Relaxed surfaces of AsSi3H6 (P-3)

Miller indices refer to the conventional cell with roughly a = 9.8 Å, c = 5.5 Å. A slab's termination, or an adsorbate's site, needn't be the most stable one. Unless it was free, the lattice is the bulk crystal's, which may come from another functional.

A (0001) slab (4 As, 24 H and 12 Si atoms), relaxed in r2SCAN:
40
Lattice="9.8618 0 0 -4.9309 8.5406 0 0 0 23.5164" pbc="T T F"
H 5.102 1.107 6.941
H 3.339 3.568 6.941
H 6.352 3.865 6.941
As 0 5.694 7.973
H 6.948 0.735 8.439
Si 5.474 0.933 8.371
H 2.094 2.156 8.439
Si 3.002 3.333 8.371
Si 6.317 4.274 8.371
H 5.752 5.649 8.439
H -0.821 2.891 9.192
H 2.838 6.384 9.192
H -2.017 7.806 9.192
Si -1.385 4.267 9.26
Si 1.928 5.208 9.26
Si -0.543 7.606 9.26
As 4.931 2.847 9.655
H -1.422 4.675 10.692
H 1.593 4.972 10.692
H -0.171 7.434 10.692
H 5.102 1.106 12.824
H 3.338 3.569 12.824
H 6.353 3.865 12.824
As 0 5.694 13.861
H 6.948 0.734 14.324
Si 5.474 0.934 14.256
H 2.093 2.156 14.324
Si 3.003 3.333 14.256
Si 6.316 4.274 14.256
H 5.752 5.65 14.324
H -0.821 2.891 15.077
Si -1.386 4.267 15.145
Si 1.929 5.207 15.145
H 2.837 6.384 15.077
Si -0.543 7.607 15.145
H -2.017 7.806 15.077
As 4.931 2.847 15.544
H -1.421 4.675 16.576
H 1.592 4.972 16.576
H -0.172 7.433 16.576
